Relaxed structures from a DFT study of the reaction Si-H* + Ru(EtCp)(dmpd) → Si-Ru(EtCp)* + Hdmpd (ligand exchange on a hydrogen-ended surface; dmpd = 2,4-dimethylpentadienyl) on Si(100)-(2×1), with one H on each dimer atom

They can include metastable forms and reference structures, such as a clean host or a free molecule. Learned potentials proposed many of the starting structures, and made any amorphous part.

A slab (C14H44RuSi56), relaxed in r2SCAN+rVV10 with the first 32 atoms held:
115
Lattice="10.8715 0 0 0 10.8715 0 0 0 30" pbc="T T F"
H 0.806 0.806 6.005
H 6.239 0.804 6
H 1.912 1.912 6.005
H 7.35 1.914 6
H 3.524 3.524 6.005
H 8.957 3.522 6
H 4.63 4.63 6.005
H 10.068 4.632 6
H 0.804 6.239 6
H 6.242 6.242 6.005
H 7.348 7.348 6.005
H 1.914 7.35 6
H 3.522 8.957 6
H 8.959 8.959 6.005
H 4.632 10.068 6
H 10.066 10.066 6.005
Si 0 0 6.928
Si 5.436 0 6.928
Si 2.718 2.718 6.928
Si 8.154 2.718 6.928
Si 0 5.436 6.928
Si 5.436 5.436 6.928
Si 2.718 8.154 6.928
Si 8.154 8.154 6.928
Si 4.077 1.359 8.287
Si 9.513 1.359 8.287
Si 1.359 4.077 8.287
Si 6.795 4.077 8.287
Si 4.077 6.795 8.287
Si 9.513 6.795 8.287
Si 1.359 9.513 8.287
Si 6.795 9.513 8.287
Si 8.129 0.024 9.644
Si 5.463 2.689 9.645
Si 10.846 2.739 9.641
Si 8.173 5.415 9.647
Si 2.698 5.457 9.64
Si 0.022 8.131 9.64
Si 5.412 8.18 9.643
Si 2.743 10.851 9.647
Si 1.353 1.358 10.919
Si 4.08 4.074 10.914
Si 6.794 6.805 10.922
Si 9.51 9.511 10.914
Si 6.797 1.355 11.094
Si 9.497 4.058 11.082
Si 1.361 6.794 11.072
Si 4.095 9.528 11.087
Si 2.717 2.717 12.228
Si 5.441 5.431 12.228
Si 8.144 8.175 12.242
Si 10.864 10.866 12.233
Si 8.157 2.693 12.512
Si 10.861 5.425 12.451
Si 2.728 8.162 12.457
Si 5.462 10.868 12.518
Si 4.007 1.449 13.731
Si 1.417 4.006 13.7
Si 6.707 4.144 13.739
Si 4.157 6.737 13.695
Si 9.436 6.857 13.682
Si 1.29 9.579 13.697
Si 9.581 1.228 13.762
Si 6.934 9.472 13.793
Si 2.211 0.504 14.918
Si 0.509 2.208 14.921
Si 4.863 3.287 14.942
Si 3.179 4.98 14.903
Si 7.654 5.944 14.922
Si 5.952 7.643 14.923
Si 10.388 8.615 14.896
Si 8.711 10.353 15.165
H 8.197 2.15 15.802
H 6.585 1.292 15.879
H 0.02 8.106 16.208
H 2.583 0.121 16.316
H 0.157 2.587 16.326
H 2.803 5.355 16.302
H 8.047 5.596 16.324
H 5.558 7.935 16.334
C 7.482 1.599 16.407
H 5.131 2.984 16.375
H 7.721 9.629 16.563
H 5.671 10.179 16.878
H 0.419 10.291 17.269
Ru 8.299 10.783 17.53
H 9.175 3.194 17.651
C 7.397 1.96 17.774
C 6.207 10.362 17.822
C 10.508 10.342 18.01
H 9.737 8.244 18.073
H 7.704 4.016 18.166
C 8.277 3.085 18.258
C 9.683 9.256 18.441
H 6.113 9.426 18.382
H 3.485 10.863 18.376
C 5.521 0.613 18.53
C 6.135 1.796 18.521
H 10.535 1.603 18.611
C 10.105 0.62 18.713
H 7.247 7.559 18.66
H 5.715 2.675 19.004
C 4.181 0.361 19.136
H 8.559 2.987 19.309
C 8.808 9.714 19.466
C 9.041 0.241 19.607
H 3.756 1.26 19.584
H 8.527 6.897 19.675
C 7.613 7.495 19.686
H 4.239 10.451 19.902
H 8.526 0.889 20.299
H 6.872 6.956 20.277
C 7.868 8.878 20.274
H 6.925 9.42 20.4
H 8.287 8.774 21.281

A slab (C14H44RuSi56), relaxed in r2SCAN+rVV10 with the first 32 atoms held:
115
Lattice="10.8715 0 0 0 10.8715 0 0 0 30" pbc="T T F"
H 0.806 0.806 6.005
H 6.239 0.804 6
H 1.912 1.912 6.005
H 7.35 1.914 6
H 3.524 3.524 6.005
H 8.957 3.522 6
H 4.63 4.63 6.005
H 10.068 4.632 6
H 0.804 6.239 6
H 6.242 6.242 6.005
H 7.348 7.348 6.005
H 1.914 7.35 6
H 3.522 8.957 6
H 8.959 8.959 6.005
H 4.632 10.068 6
H 10.066 10.066 6.005
Si 0 0 6.928
Si 5.436 0 6.928
Si 2.718 2.718 6.928
Si 8.154 2.718 6.928
Si 0 5.436 6.928
Si 5.436 5.436 6.928
Si 2.718 8.154 6.928
Si 8.154 8.154 6.928
Si 4.077 1.359 8.287
Si 9.513 1.359 8.287
Si 1.359 4.077 8.287
Si 6.795 4.077 8.287
Si 4.077 6.795 8.287
Si 9.513 6.795 8.287
Si 1.359 9.513 8.287
Si 6.795 9.513 8.287
Si 8.13 0.025 9.644
Si 5.465 2.688 9.644
Si 10.846 2.738 9.642
Si 8.173 5.414 9.647
Si 2.697 5.458 9.639
Si 0.021 8.132 9.64
Si 5.412 8.181 9.643
Si 2.742 10.851 9.647
Si 1.351 1.356 10.922
Si 4.081 4.073 10.909
Si 6.795 6.807 10.921
Si 9.511 9.514 10.917
Si 6.798 1.355 11.094
Si 9.497 4.058 11.082
Si 1.361 6.796 11.071
Si 4.094 9.529 11.088
Si 2.718 2.718 12.224
Si 5.442 5.43 12.222
Si 8.144 8.177 12.242
Si 10.864 10.865 12.243
Si 10.861 5.426 12.447
Si 8.158 2.691 12.513
Si 2.726 8.166 12.458
Si 5.462 10.869 12.519
Si 4.006 1.452 13.729
Si 1.418 4.008 13.693
Si 6.708 4.144 13.734
Si 4.156 6.735 13.686
Si 9.438 6.858 13.679
Si 1.291 9.579 13.712
Si 9.579 1.226 13.772
Si 6.931 9.47 13.795
Si 2.214 0.511 14.925
Si 0.51 2.216 14.92
Si 4.863 3.291 14.938
Si 3.178 4.983 14.897
Si 7.656 5.944 14.913
Si 5.95 7.635 14.915
Si 10.386 8.61 14.906
Si 8.706 10.345 15.17
H 7.954 2.045 15.709
H 6.417 1.078 15.905
H 10.867 8.102 16.227
H 2.594 0.143 16.326
H 0.164 2.616 16.319
H 2.801 5.361 16.294
H 8.049 5.605 16.315
H 5.549 7.908 16.327
C 7.318 1.465 16.373
H 5.132 2.998 16.372
H 7.773 9.567 16.597
H 5.702 9.962 16.999
H 0.406 10.31 17.209
H 8.968 3.202 17.476
Ru 8.298 10.773 17.533
C 7.272 1.877 17.728
C 6.254 10.215 17.915
H 7.464 3.968 17.984
C 10.518 10.408 17.969
C 8.094 3.08 18.116
H 9.792 8.304 18.241
H 10.533 1.714 18.398
C 6.048 1.665 18.528
H 6.252 9.296 18.509
C 9.735 9.346 18.521
H 3.514 10.577 18.516
C 5.516 0.445 18.603
C 10.121 0.737 18.592
H 5.583 2.536 18.985
H 8.411 3.066 19.161
C 4.208 0.129 19.251
C 8.889 9.878 19.534
C 9.104 0.412 19.555
H 3.743 1.012 19.691
H 7.649 8.204 19.946
H 4.33 10.24 20.029
H 8.599 1.103 20.213
C 8.01 9.102 20.456
H 7.13 9.7 20.707
H 9.624 8.089 21.501
C 8.755 8.707 21.733
H 9.107 9.591 22.266
H 8.104 8.143 22.402

A slab (C14H44RuSi56), relaxed in r2SCAN+rVV10 with the first 32 atoms held:
115
Lattice="10.8715 0 0 0 10.8715 0 0 0 30" pbc="T T F"
H 0.806 0.806 6.005
H 6.239 0.804 6
H 1.912 1.912 6.005
H 7.35 1.914 6
H 3.524 3.524 6.005
H 8.957 3.522 6
H 4.63 4.63 6.005
H 10.068 4.632 6
H 0.804 6.239 6
H 6.242 6.242 6.005
H 7.348 7.348 6.005
H 1.914 7.35 6
H 3.522 8.957 6
H 8.959 8.959 6.005
H 4.632 10.068 6
H 10.066 10.066 6.005
Si 0 0 6.928
Si 5.436 0 6.928
Si 2.718 2.718 6.928
Si 8.154 2.718 6.928
Si 0 5.436 6.928
Si 5.436 5.436 6.928
Si 2.718 8.154 6.928
Si 8.154 8.154 6.928
Si 4.077 1.359 8.287
Si 9.513 1.359 8.287
Si 1.359 4.077 8.287
Si 6.795 4.077 8.287
Si 4.077 6.795 8.287
Si 9.513 6.795 8.287
Si 1.359 9.513 8.287
Si 6.795 9.513 8.287
Si 8.133 0.022 9.646
Si 5.473 2.679 9.633
Si 10.849 2.736 9.646
Si 2.691 5.463 9.636
Si 0.011 8.141 9.639
Si 5.411 8.18 9.644
Si 8.176 5.415 9.652
Si 2.741 10.85 9.652
Si 1.344 1.346 10.933
Si 4.084 4.063 10.875
Si 6.802 6.816 10.925
Si 9.509 9.518 10.932
Si 6.802 1.353 11.094
Si 9.507 4.061 11.089
Si 1.347 6.808 11.063
Si 4.089 9.521 11.093
Si 2.733 2.717 12.2
Si 5.44 5.413 12.184
Si 8.14 8.189 12.268
Si 10.855 10.867 12.275
Si 8.171 2.684 12.513
Si 10.861 5.449 12.456
Si 2.7 8.167 12.462
Si 5.465 10.863 12.513
Si 4.135 6.698 13.633
Si 4.006 1.44 13.707
Si 1.452 4.027 13.656
Si 6.715 4.143 13.696
Si 9.429 6.872 13.714
Si 9.57 1.231 13.812
Si 6.92 9.484 13.826
Si 1.278 9.579 13.755
Si 2.213 0.536 14.93
Si 0.53 2.27 14.884
Si 4.916 3.245 14.911
Si 3.219 4.946 14.901
Si 7.615 5.947 14.903
Si 5.892 7.623 14.853
Si 10.362 8.624 14.967
Si 8.672 10.375 15.236
H 7.667 0.735 16.177
H 5.37 7.854 16.228
H 2.599 0.197 16.337
H 0.24 2.745 16.269
H 5.302 2.895 16.309
H 2.836 5.341 16.291
H 7.941 5.599 16.318
H 10.801 8.1 16.3
H 8.427 2.672 16.476
H 10.724 0.776 16.735
H 5.449 10.093 16.839
H 7.225 8.094 17.335
H 10.755 9.932 17.357
C 10.355 0.063 17.457
C 8.276 2.254 17.484
H 9.78 4.713 17.52
Ru 8.166 0.095 17.573
C 6.144 10.043 17.666
H 7.285 2.616 17.784
C 7.075 8.984 17.923
H 5.042 1.724 17.969
C 9.316 2.82 18.391
C 9.453 4.306 18.483
C 6.22 0.128 18.722
H 8.492 4.78 18.706
C 10.078 0.53 18.76
C 5.294 1.277 18.933
H 3.484 0.082 19.047
C 10.107 1.972 19.05
C 7.785 9.324 19.085
H 10.18 4.601 19.241
H 5.796 2.051 19.52
H 8.561 8.729 19.537
C 4.008 0.836 19.638
H 10.568 9.474 19.63
C 7.271 10.576 19.579
H 3.335 1.685 19.775
H 10.845 2.319 19.77
C 10.465 10.518 19.923
H 0.575 10.855 20.273
H 7.587 0.216 20.476
H 4.224 0.406 20.618
H 9.785 10.591 20.774

A slab (C14H44RuSi56), relaxed in r2SCAN+rVV10 with the first 32 atoms held:
115
Lattice="10.8715 0 0 0 10.8715 0 0 0 30" pbc="T T F"
H 0.806 0.806 6.006
H 6.239 0.804 6
H 1.912 1.912 6.006
H 7.35 1.914 6
H 3.524 3.524 6.006
H 8.957 3.522 6
H 4.63 4.63 6.006
H 10.068 4.632 6
H 0.804 6.239 6
H 6.242 6.242 6.006
H 7.348 7.348 6.006
H 1.914 7.35 6
H 3.522 8.957 6
H 8.959 8.959 6.006
H 4.632 10.068 6
H 10.066 10.066 6.006
Si 0 0 6.928
Si 5.436 0 6.928
Si 2.718 2.718 6.928
Si 8.154 2.718 6.928
Si 0 5.436 6.928
Si 5.436 5.436 6.928
Si 2.718 8.154 6.928
Si 8.154 8.154 6.928
Si 4.077 1.359 8.287
Si 9.513 1.359 8.287
Si 1.359 4.077 8.287
Si 6.795 4.077 8.287
Si 4.077 6.795 8.287
Si 9.513 6.795 8.287
Si 1.359 9.513 8.287
Si 6.795 9.513 8.287
Si 8.131 0.023 9.646
Si 5.46 2.694 9.646
Si 10.847 2.741 9.643
Si 8.176 5.412 9.641
Si 2.696 5.458 9.644
Si 0.022 8.132 9.645
Si 5.413 8.179 9.643
Si 2.743 10.85 9.641
Si 1.361 1.359 10.914
Si 4.078 4.076 10.92
Si 6.795 6.794 10.915
Si 9.512 9.513 10.922
Si 6.795 1.358 11.089
Si 9.505 4.072 11.082
Si 1.359 6.795 11.082
Si 4.083 9.521 11.083
Si 0.003 0.004 12.232
Si 2.718 2.715 12.233
Si 5.44 5.436 12.233
Si 8.149 8.152 12.235
Si 5.439 0.003 12.497
Si 8.151 2.715 12.495
Si 10.864 5.432 12.473
Si 2.723 8.162 12.473
Si 9.591 1.277 13.731
Si 4.001 1.442 13.737
Si 1.424 4.001 13.712
Si 6.712 4.152 13.736
Si 4.154 6.73 13.712
Si 9.435 6.863 13.718
Si 6.878 9.436 13.737
Si 1.291 9.591 13.717
Si 2.214 0.505 14.947
Si 0.512 2.21 14.943
Si 4.892 3.262 14.94
Si 3.198 4.956 14.918
Si 7.65 5.938 14.948
Si 5.946 7.64 14.944
Si 10.378 8.648 14.926
Si 8.683 10.347 14.944
H 2.584 0.122 16.343
H 0.153 2.594 16.342
H 2.823 5.332 16.315
H 8.032 5.567 16.346
H 5.561 7.988 16.346
H 10.758 8.269 16.322
H 5.205 2.948 16.357
H 8.337 10.697 16.352
H 6.066 0.716 16.462
H 7.364 2.005 16.497
H 5.47 10.11 17.317
C 5.825 0.262 17.415
H 8.837 2.546 17.395
C 7.805 2.21 17.464
H 8.483 8.957 18.19
C 5.231 1.004 18.479
C 7.052 2.788 18.528
H 10.188 0.112 18.627
H 3.132 0.795 18.826
Ru 7.322 0.678 18.916
C 5.798 2.236 18.93
H 7.316 4.872 18.922
C 8.438 9.657 19.013
H 4.065 10.223 19.195
C 4.074 0.44 19.256
H 8.711 3.884 19.336
H 5.97 8.355 19.261
C 9.348 10.72 19.253
C 7.621 3.912 19.35
H 5.343 2.675 19.814
C 7.442 9.668 20.048
C 6.376 8.639 20.237
H 4.099 0.735 20.307
C 8.938 0.528 20.439
H 7.281 3.882 20.387
H 7.734 6.953 20.392
H 5.549 9.07 20.809
H 9.43 1.38 20.882
C 7.765 10.75 20.929
C 6.907 7.394 20.951
H 6.128 6.638 21.059
H 7.222 0.141 21.826
H 7.279 7.648 21.946

A slab (C7H32RuSi56), relaxed in r2SCAN+rVV10 with the first 32 atoms held:
96
Lattice="10.8715 0 0 0 10.8715 0 0 0 30" pbc="T T F"
H 0.806 0.806 6.005
H 6.239 0.804 6
H 1.912 1.912 6.005
H 7.35 1.914 6
H 3.524 3.524 6.005
H 8.957 3.522 6
H 4.63 4.63 6.005
H 10.068 4.632 6
H 0.804 6.239 6
H 6.242 6.242 6.005
H 7.348 7.348 6.005
H 1.914 7.35 6
H 3.522 8.957 6
H 8.959 8.959 6.005
H 4.632 10.068 6
H 10.066 10.066 6.005
Si 0 0 6.928
Si 5.436 0 6.928
Si 2.718 2.718 6.928
Si 8.154 2.718 6.928
Si 0 5.436 6.928
Si 5.436 5.436 6.928
Si 2.718 8.154 6.928
Si 8.154 8.154 6.928
Si 4.077 1.359 8.287
Si 9.513 1.359 8.287
Si 1.359 4.077 8.287
Si 6.795 4.077 8.287
Si 4.077 6.795 8.287
Si 9.513 6.795 8.287
Si 1.359 9.513 8.287
Si 6.795 9.513 8.287
Si 8.141 0.018 9.648
Si 5.449 2.696 9.639
Si 10.851 2.739 9.644
Si 8.176 5.417 9.638
Si 2.691 5.458 9.646
Si 5.418 8.176 9.639
Si 2.749 10.845 9.63
Si 0.012 8.137 9.66
Si 1.383 1.359 10.9
Si 4.072 4.077 10.925
Si 6.805 6.806 10.919
Si 9.539 9.551 10.96
Si 6.791 1.36 11.063
Si 9.498 4.075 11.074
Si 1.344 6.776 11.094
Si 4.08 9.51 11.07
Si 2.711 2.709 12.237
Si 5.434 5.448 12.222
Si 8.155 8.174 12.25
Si 0.042 0.06 12.275
Si 5.444 -0.001 12.467
Si 8.125 2.725 12.459
Si 10.858 5.393 12.504
Si 2.717 8.152 12.46
Si 9.511 1.272 13.682
Si 4.018 1.429 13.709
Si 6.707 4.162 13.715
Si 4.118 6.701 13.703
Si 9.429 6.862 13.725
Si 1.327 9.598 13.718
Si 1.38 3.905 13.756
Si 6.806 9.404 13.751
Si 8.676 10.31 14.752
Si 4.892 3.252 14.914
Si 3.167 4.922 14.9
Si 7.626 5.952 14.943
Si 10.408 8.66 14.905
Si 2.322 0.424 14.989
Si 5.882 7.611 14.955
Si 0.782 2.239 15.377
Ru 9.707 1.107 16.132
H 5.234 2.901 16.326
H 2.828 5.313 16.303
H 7.999 5.566 16.342
H 10.741 8.31 16.32
H 2.831 10.808 16.31
H 6.135 0.547 16.436
H 7.516 2.971 16.407
H 5.503 7.975 16.355
H 1.44 2.897 16.572
C 8.193 2.367 16.99
H 9.92 3.757 17.328
C 6.609 0.326 17.396
H 6.78 10.119 17.422
C 7.914 1.049 17.493
C 9.473 2.788 17.486
C 9.072 0.634 18.209
C 10.031 1.703 18.219
H 4.718 0.221 18.446
C 5.674 0.739 18.536
H 5.479 1.813 18.511
H 0.124 1.69 18.701
H 9.201 10.537 18.671
H 6.108 0.496 19.507

A slab (C7H32RuSi56), relaxed in r2SCAN+rVV10 with the first 32 atoms held:
96
Lattice="10.8715 0 0 0 10.8715 0 0 0 30" pbc="T T F"
H 0.806 0.806 6.005
H 6.239 0.804 6
H 1.912 1.912 6.005
H 7.35 1.914 6
H 3.524 3.524 6.005
H 8.957 3.522 6
H 4.63 4.63 6.005
H 10.068 4.632 6
H 0.804 6.239 6
H 6.242 6.242 6.005
H 7.348 7.348 6.005
H 1.914 7.35 6
H 3.522 8.957 6
H 8.959 8.959 6.005
H 4.632 10.068 6
H 10.066 10.066 6.005
Si 0 0 6.928
Si 5.436 0 6.928
Si 2.718 2.718 6.928
Si 8.154 2.718 6.928
Si 0 5.436 6.928
Si 5.436 5.436 6.928
Si 2.718 8.154 6.928
Si 8.154 8.154 6.928
Si 4.077 1.359 8.287
Si 9.513 1.359 8.287
Si 1.359 4.077 8.287
Si 6.795 4.077 8.287
Si 4.077 6.795 8.287
Si 9.513 6.795 8.287
Si 1.359 9.513 8.287
Si 6.795 9.513 8.287
Si 8.14 0.018 9.648
Si 5.45 2.695 9.638
Si 10.852 2.738 9.644
Si 8.177 5.416 9.638
Si 2.692 5.458 9.646
Si 5.418 8.176 9.639
Si 2.749 10.845 9.631
Si 0.012 8.14 9.66
Si 1.383 1.358 10.903
Si 4.074 4.076 10.923
Si 6.806 6.805 10.917
Si 9.539 9.554 10.962
Si 6.79 1.358 11.064
Si 9.497 4.071 11.074
Si 1.345 6.778 11.091
Si 4.08 9.511 11.071
Si 2.716 2.707 12.236
Si 5.437 5.445 12.22
Si 8.159 8.17 12.248
Si 0.037 0.066 12.281
Si 5.442 -0.001 12.47
Si 8.124 2.722 12.462
Si 10.858 5.396 12.497
Si 2.716 8.154 12.46
Si 9.504 1.273 13.699
Si 4.019 1.429 13.717
Si 1.382 3.913 13.743
Si 6.708 4.157 13.715
Si 4.12 6.701 13.697
Si 9.432 6.859 13.725
Si 6.806 9.397 13.746
Si 1.322 9.598 13.719
Si 8.668 10.304 14.76
Si 4.893 3.258 14.917
Si 3.167 4.926 14.894
Si 7.631 5.941 14.941
Si 10.404 8.658 14.911
Si 2.314 0.426 14.991
Si 5.888 7.601 14.95
Si 0.794 2.256 15.367
Ru 9.781 1.048 16.141
H 5.97 0.226 16.188
H 5.238 2.931 16.333
H 2.822 5.319 16.294
H 7.999 5.558 16.342
H 10.738 8.303 16.325
H 2.804 10.815 16.319
H 5.511 7.951 16.353
H 1.472 2.925 16.544
H 7.302 2.412 16.75
C 8.168 1.974 17.224
C 5.832 0.06 17.26
H 9.614 3.692 17.268
H 5.078 10.155 17.38
C 9.405 2.658 17.496
H 7.464 9.547 17.564
H 5.437 0.982 17.689
C 8.244 0.651 17.781
C 7.134 10.524 17.929
C 10.27 1.733 18.164
C 9.557 0.505 18.306
H 0.403 1.928 18.503
H 9.951 10.469 18.74
H 6.959 10.398 19.004

A slab (C7H32RuSi56), relaxed in r2SCAN+rVV10 with the first 32 atoms held:
96
Lattice="10.8715 0 0 0 10.8715 0 0 0 30" pbc="T T F"
H 0.806 0.806 6.005
H 6.239 0.804 6
H 1.912 1.912 6.005
H 7.35 1.914 6
H 3.524 3.524 6.005
H 8.957 3.522 6
H 4.63 4.63 6.005
H 10.068 4.632 6
H 0.804 6.239 6
H 6.242 6.242 6.005
H 7.348 7.348 6.005
H 1.914 7.35 6
H 3.522 8.957 6
H 8.959 8.959 6.005
H 4.632 10.068 6
H 10.066 10.066 6.005
Si 0 0 6.928
Si 5.436 0 6.928
Si 2.718 2.718 6.928
Si 8.154 2.718 6.928
Si 0 5.436 6.928
Si 5.436 5.436 6.928
Si 2.718 8.154 6.928
Si 8.154 8.154 6.928
Si 4.077 1.359 8.287
Si 9.513 1.359 8.287
Si 1.359 4.077 8.287
Si 6.795 4.077 8.287
Si 4.077 6.795 8.287
Si 9.513 6.795 8.287
Si 1.359 9.513 8.287
Si 6.795 9.513 8.287
Si 8.135 0.013 9.646
Si 5.457 2.704 9.636
Si 10.851 2.735 9.64
Si 8.18 5.405 9.632
Si 2.696 5.463 9.644
Si 5.416 8.174 9.645
Si 2.736 10.848 9.641
Si 0.016 8.142 9.66
Si 1.346 1.347 10.923
Si 4.075 4.08 10.921
Si 6.795 6.771 10.903
Si 9.471 9.486 10.96
Si 6.791 1.362 11.059
Si 9.518 4.074 11.071
Si 1.382 6.813 11.091
Si 4.081 9.526 11.077
Si 2.707 2.722 12.223
Si 5.443 5.438 12.234
Si 8.091 8.115 12.279
Si 10.847 10.865 12.253
Si 5.429 0.029 12.461
Si 8.152 2.707 12.461
Si 0.009 5.441 12.456
Si 2.763 8.165 12.509
Si 9.603 1.338 13.749
Si 3.996 1.45 13.715
Si 1.452 4.037 13.704
Si 6.728 4.134 13.702
Si 9.441 6.836 13.713
Si 6.872 9.511 13.694
Si 1.293 9.596 13.73
Si 4.242 6.757 13.758
Si 8.703 10.345 14.779
Si 2.188 0.548 14.93
Si 0.521 2.277 14.942
Si 4.92 3.25 14.925
Si 3.236 4.97 14.91
Si 10.37 8.624 14.917
Si 7.751 5.827 14.974
Si 5.922 7.338 15.364
Ru 7.025 9.289 16.135
H 2.55 0.208 16.339
H 0.161 2.647 16.346
H 5.292 2.887 16.328
H 2.846 5.321 16.311
H 8.231 5.32 16.297
H 10.72 8.28 16.33
H 5.048 0.508 16.482
H 5.314 6.614 16.545
H 3.522 9.03 16.759
C 5.734 10.757 17.037
H 7.583 1.147 17.154
C 7.074 0.23 17.407
C 5.403 9.491 17.642
C 4.033 8.901 17.718
H 4.103 7.828 17.899
C 7.613 10.007 18.138
C 6.581 9.021 18.29
H 8.619 9.937 18.521
H 3.133 10.645 18.657
H 6.671 8.082 18.815
C 3.221 9.571 18.828
H 2.215 9.151 18.868
H 3.694 9.422 19.801

A slab (C7H32RuSi56), relaxed in r2SCAN+rVV10 with the first 32 atoms held:
96
Lattice="10.8715 0 0 0 10.8715 0 0 0 30" pbc="T T F"
H 0.806 0.806 6.006
H 6.239 0.804 6
H 1.912 1.912 6.006
H 7.35 1.914 6
H 3.524 3.524 6.006
H 8.957 3.522 6
H 4.63 4.63 6.006
H 10.068 4.632 6
H 0.804 6.239 6
H 6.242 6.242 6.006
H 7.348 7.348 6.006
H 1.914 7.35 6
H 3.522 8.957 6
H 8.959 8.959 6.006
H 4.632 10.068 6
H 10.066 10.066 6.006
Si 0 0 6.928
Si 5.436 0 6.928
Si 2.718 2.718 6.928
Si 8.154 2.718 6.928
Si 0 5.436 6.928
Si 5.436 5.436 6.928
Si 2.718 8.154 6.928
Si 8.154 8.154 6.928
Si 4.077 1.359 8.287
Si 9.513 1.359 8.287
Si 1.359 4.077 8.287
Si 6.795 4.077 8.287
Si 4.077 6.795 8.287
Si 9.513 6.795 8.287
Si 1.359 9.513 8.287
Si 6.795 9.513 8.287
Si 5.46 2.694 9.646
Si 10.849 2.743 9.636
Si 8.176 5.412 9.64
Si 2.694 5.461 9.646
Si 5.413 8.175 9.641
Si 2.746 10.847 9.636
Si 8.133 0.019 9.652
Si 0.016 8.137 9.651
Si 1.37 1.366 10.897
Si 4.079 4.079 10.92
Si 6.797 6.795 10.913
Si 9.509 9.512 10.944
Si 6.793 1.357 11.09
Si 9.511 4.073 11.075
Si 1.354 6.798 11.087
Si 4.078 9.513 11.078
Si 0.014 0.02 12.224
Si 2.717 2.719 12.228
Si 5.44 5.439 12.23
Si 8.139 8.151 12.259
Si 8.156 2.721 12.486
Si 10.868 5.424 12.479
Si 2.722 8.157 12.483
Si 5.428 10.868 12.489
Si 9.6 1.286 13.713
Si 3.996 1.44 13.725
Si 1.436 4 13.722
Si 6.717 4.154 13.728
Si 4.155 6.72 13.721
Si 9.427 6.836 13.731
Si 6.859 9.448 13.749
Si 1.301 9.617 13.713
Si 10.293 8.725 14.79
Si 0.5 2.222 14.947
Si 4.922 3.231 14.937
Si 3.222 4.934 14.935
Si 8.658 10.379 14.917
Si 2.21 0.524 14.956
Si 7.632 5.94 14.96
Si 5.932 7.648 14.953
H 0.12 2.606 16.344
H 5.288 2.858 16.337
H 2.844 5.312 16.332
H 2.59 0.14 16.351
H 8.002 5.556 16.359
H 5.535 8.001 16.354
H 10.705 8.453 16.426
H 8.109 1.918 16.867
Ru 9.61 9.646 17.006
H 6.881 10.304 17.641
H 7.65 7.726 17.826
C 7.879 2.128 17.915
H 6.841 1.841 18.094
H 7.954 3.205 18.07
C 7.792 9.955 18.102
C 8.211 8.578 18.179
H 9.857 1.729 18.682
C 8.807 10.766 18.686
C 8.83 1.381 18.838
C 9.45 8.535 18.908
H 10.017 7.647 19.139
C 9.829 9.865 19.183
H 10.746 10.178 19.663
H 8.591 1.619 19.883

A slab (C7H32RuSi56), relaxed in r2SCAN+rVV10 with the first 32 atoms held:
96
Lattice="10.8715 0 0 0 10.8715 0 0 0 30" pbc="T T F"
H 0.806 0.806 6.005
H 6.239 0.804 6
H 1.912 1.912 6.005
H 7.35 1.914 6
H 3.524 3.524 6.005
H 8.957 3.522 6
H 4.63 4.63 6.005
H 10.068 4.632 6
H 0.804 6.239 6
H 6.242 6.242 6.005
H 7.348 7.348 6.005
H 1.914 7.35 6
H 3.522 8.957 6
H 8.959 8.959 6.005
H 4.632 10.068 6
H 10.066 10.066 6.005
Si 0 0 6.928
Si 5.436 0 6.928
Si 2.718 2.718 6.928
Si 8.154 2.718 6.928
Si 0 5.436 6.928
Si 5.436 5.436 6.928
Si 2.718 8.154 6.928
Si 8.154 8.154 6.928
Si 4.077 1.359 8.287
Si 9.513 1.359 8.287
Si 1.359 4.077 8.287
Si 6.795 4.077 8.287
Si 4.077 6.795 8.287
Si 9.513 6.795 8.287
Si 1.359 9.513 8.287
Si 6.795 9.513 8.287
Si 8.139 0.019 9.646
Si 5.48 2.686 9.638
Si 10.85 2.728 9.643
Si 8.178 5.407 9.628
Si 2.698 5.459 9.636
Si 5.41 8.177 9.638
Si 0.019 8.152 9.653
Si 2.707 10.86 9.667
Si 4.09 4.068 10.888
Si 6.788 6.774 10.894
Si 1.281 1.328 10.985
Si 9.516 9.536 10.957
Si 6.832 1.368 11.09
Si 9.51 4.067 11.054
Si 1.367 6.807 11.067
Si 4.081 9.523 11.072
Si 2.737 2.694 12.177
Si 5.435 5.427 12.223
Si 8.166 8.112 12.198
Si 10.737 0.046 12.411
Si 0.014 5.412 12.426
Si 8.191 2.728 12.506
Si 2.719 8.171 12.471
Si 5.47 10.868 12.459
Si 1.502 4.028 13.634
Si 4.017 1.415 13.675
Si 6.719 4.14 13.717
Si 4.17 6.743 13.699
Si 9.445 6.803 13.677
Si 6.899 9.407 13.672
Si 1.275 9.58 13.738
Si 9.524 1.446 14.03
Si 2.254 0.496 14.92
Si 0.663 2.283 14.919
Si 4.9 3.223 14.888
Si 3.238 4.957 14.891
Si 7.647 5.93 14.921
Si 5.965 7.646 14.916
Si 10.433 8.502 14.943
Si 8.678 10.103 15.054
Ru 8.164 1.121 16.099
H 2.646 0.158 16.323
H 0.579 2.764 16.325
H 5.172 2.833 16.296
H 2.829 5.294 16.289
H 8.037 5.601 16.326
H 5.591 8.022 16.312
H 10.816 8.076 16.324
H 9.53 3.657 16.896
H 5.359 10.632 16.882
C 8.966 2.831 17.299
H 6.903 3.627 17.332
C 7.584 2.817 17.538
H 10.536 1.255 17.682
C 9.497 1.543 17.684
C 5.403 10.622 17.974
C 7.21 1.528 18.061
C 8.409 0.763 18.199
H 5.122 1.875 18.198
H 6.102 9.836 18.263
H 4.415 10.355 18.353
C 5.841 1.112 18.503
H 8.485 10.64 18.612
H 5.828 1.1 19.6
